Relaxed structures from a DFT study of Ga on In's site at the coherent twin boundary on (111) in InAs (F-43m)

They can include metastable forms and reference structures, such as a clean host or a free molecule. Learned potentials proposed many of the starting structures, and made any amorphous part.

A guest at one site (As120GaIn119), relaxed in r2SCAN:
240
Lattice="12.9594 -7.4821 0 0 14.9643 0 0 0 35.287" pbc="T T T"
As 0 0.001 2.487
As 6.48 -3.74 2.634
As 10.799 -3.74 2.634
As 4.319 0.002 2.634
As 8.64 0.001 2.633
As 2.16 3.741 2.635
As 6.48 3.742 2.635
As 10.801 3.743 2.635
As 0 7.484 2.634
As 4.32 7.484 2.633
As 8.64 7.484 2.634
As 2.159 11.225 2.634
In 8.641 -4.987 3.514
In 2.139 -1.233 3.476
In 6.479 -1.245 3.513
In 10.8 -1.245 3.513
In 0 2.471 3.475
In 4.32 2.496 3.514
In 8.64 2.495 3.513
In 2.161 6.237 3.512
In 6.481 6.237 3.513
In 10.82 6.249 3.476
In 0.001 9.978 3.514
In 4.32 9.978 3.513
As 2.148 -1.239 6.128
As 0 2.481 6.128
As 10.813 6.244 6.128
As 8.64 -4.987 6.158
As 6.479 -1.244 6.156
As 10.799 -1.248 6.156
As 4.32 2.495 6.158
As 8.642 2.496 6.157
As 2.161 6.234 6.156
As 6.482 6.238 6.157
As 0.001 9.977 6.158
As 4.318 9.978 6.156
In 10.803 -6.235 7.038
In 4.309 -2.486 7.027
In 8.638 -2.493 7.044
In 2.158 1.247 7.038
In 10.802 1.247 7.044
In 6.481 1.251 7.044
In 0.001 4.977 7.026
In 4.323 4.989 7.044
In 8.652 4.996 7.027
In 2.16 8.729 7.044
In 6.48 8.733 7.044
In 0.001 12.474 7.038
As 10.801 -6.235 9.693
As 4.316 -2.491 9.685
As 8.639 -2.493 9.698
As 2.159 1.247 9.693
As 6.481 1.249 9.698
As 10.8 1.246 9.698
As 0 4.984 9.685
As 4.322 4.989 9.698
As 8.644 4.991 9.686
As 2.16 8.728 9.698
As 6.479 8.731 9.698
As 0 12.472 9.693
In 8.641 -4.988 10.577
In 2.159 -1.246 10.577
In 6.476 -1.247 10.575
In 10.802 -1.25 10.575
In 0 2.494 10.577
In 4.319 2.494 10.577
In 8.641 2.498 10.575
In 2.157 6.232 10.575
In 6.484 6.235 10.575
In 10.8 6.236 10.578
In 0 9.977 10.577
In 4.318 9.98 10.575
As 8.641 -4.988 13.223
As 2.16 -1.247 13.223
As 6.479 -1.248 13.221
As 10.801 -1.248 13.221
As 0 2.494 13.223
As 4.32 2.494 13.223
As 8.64 2.496 13.221
As 2.159 6.234 13.221
As 6.481 6.235 13.221
As 10.8 6.235 13.223
As 0 9.977 13.223
As 4.32 9.978 13.221
In 6.48 -3.741 14.105
In 10.799 -3.741 14.106
In 0 0 14.105
In 4.32 0 14.106
In 8.64 0 14.101
In 2.16 3.741 14.106
In 6.479 3.741 14.105
In 10.8 3.741 14.106
In 0 7.483 14.105
In 4.32 7.482 14.101
In 8.64 7.482 14.106
In 2.16 11.223 14.106
As 8.64 0 16.749
As 4.32 7.482 16.749
As 6.48 -3.742 16.752
As 10.8 -3.741 16.752
As 0 0 16.752
As 4.32 0 16.752
As 2.16 3.741 16.752
As 6.479 3.74 16.752
As 10.8 3.741 16.753
As 0 7.482 16.752
As 8.64 7.482 16.752
As 2.16 11.223 16.752
In 10.799 -6.236 17.635
In 4.32 -2.495 17.634
In 8.639 -2.494 17.635
In 2.16 1.246 17.635
In 6.48 1.246 17.635
In 10.798 1.246 17.635
In 0 4.988 17.634
In 4.319 4.988 17.635
In 8.639 4.987 17.635
In 2.16 8.728 17.635
In 6.479 8.728 17.635
In 0 12.47 17.635
As 10.8 -6.236 20.282
As 4.32 -2.495 20.281
As 8.64 -2.494 20.282
As 2.16 1.246 20.281
As 6.48 1.245 20.282
As 10.798 1.246 20.282
As 0 4.988 20.281
As 4.319 4.988 20.282
As 8.639 4.987 20.281
As 2.161 8.728 20.282
As 6.479 8.728 20.282
As 0 12.47 20.282
In 8.639 -4.989 21.163
In 2.16 -1.248 21.164
In 6.479 -1.249 21.165
In 10.8 -1.248 21.165
In 0 2.494 21.164
In 4.32 2.493 21.163
In 8.639 2.494 21.166
In 2.159 6.234 21.165
In 6.479 6.233 21.166
In 10.799 6.234 21.164
In -0.001 9.975 21.163
In 4.32 9.976 21.165
As 8.641 -4.99 23.808
As 6.479 -1.25 23.811
As 2.16 -1.249 23.809
As 10.801 -1.248 23.811
As 0 2.493 23.809
As 4.319 2.492 23.808
As 8.638 2.494 23.812
As 2.158 6.235 23.811
As 6.48 6.232 23.811
As 10.799 6.233 23.81
As 0 9.976 23.808
As 4.321 9.976 23.811
In 10.799 -3.743 24.698
In 4.319 -0.001 24.698
In 8.639 -0.002 24.696
In 2.16 3.739 24.698
In 6.476 3.737 24.703
In 10.8 3.739 24.698
In 0 7.485 24.702
In 4.319 7.481 24.696
In 8.639 7.481 24.698
In 2.159 11.221 24.698
In 6.483 11.22 24.702
In 0 14.963 24.695
As 4.321 7.481 27.35
As 6.49 -3.748 27.359
As 10.801 -3.741 27.353
As 0.001 -0.001 27.35
As 4.321 -0.003 27.354
As 8.64 -0.001 27.35
As 2.16 3.741 27.353
As 6.471 3.734 27.359
As 10.799 3.739 27.354
As 0.001 7.492 27.359
As 8.639 7.479 27.354
As 2.162 11.222 27.354
In 8.651 -4.995 28.249
In 6.483 -1.251 28.232
In 2.161 -1.248 28.232
In 10.802 -1.245 28.233
In 0.001 2.493 28.231
In 8.637 2.492 28.233
In 2.16 6.237 28.232
In 6.478 6.231 28.233
In 10.801 6.234 28.232
In 4.324 9.974 28.232
In 4.31 2.487 28.25
In 0.001 9.987 28.25
As 8.661 -5 30.899
As 6.484 -1.251 30.877
As 2.161 -1.248 30.876
As 10.8 -1.242 30.877
As 0 2.495 30.876
As 4.299 2.481 30.9
As 8.634 2.492 30.877
As 2.159 6.24 30.876
As 6.476 6.231 30.877
As 10.798 6.234 30.876
As 0 10 30.9
As 4.325 9.974 30.877
In 10.825 -6.25 31.791
In 4.322 -2.495 31.754
In 8.645 -2.498 31.758
In 2.135 1.232 31.79
In 6.475 1.244 31.759
In 10.8 1.253 31.758
In 0 4.99 31.754
In 4.315 4.985 31.758
In 8.638 4.987 31.755
In 2.16 8.735 31.759
In 6.486 8.726 31.758
In 0 12.499 31.791
As 10.919 -6.303 34.449
As 4.324 -2.496 34.398
As 8.66 -2.508 34.403
As 2.04 1.179 34.448
As 6.456 1.237 34.404
As 10.803 1.274 34.403
As 0 4.994 34.398
As 4.299 4.973 34.403
As 8.635 4.986 34.399
As 6.504 8.72 34.403
As 2.158 8.755 34.404
As 0 12.609 34.449
In 10.824 -3.774 35.278
In 6.487 -3.744 35.277
Ga 0.001 0.001 35.279
In 4.277 -0.003 35.278
In 8.641 0.002 35.275
In 2.136 3.707 35.279
In 6.473 3.738 35.276
In 10.818 3.781 35.279
In 0.001 7.491 35.276
In 4.321 7.482 35.275
In 8.682 7.479 35.278
In 2.142 11.262 35.278
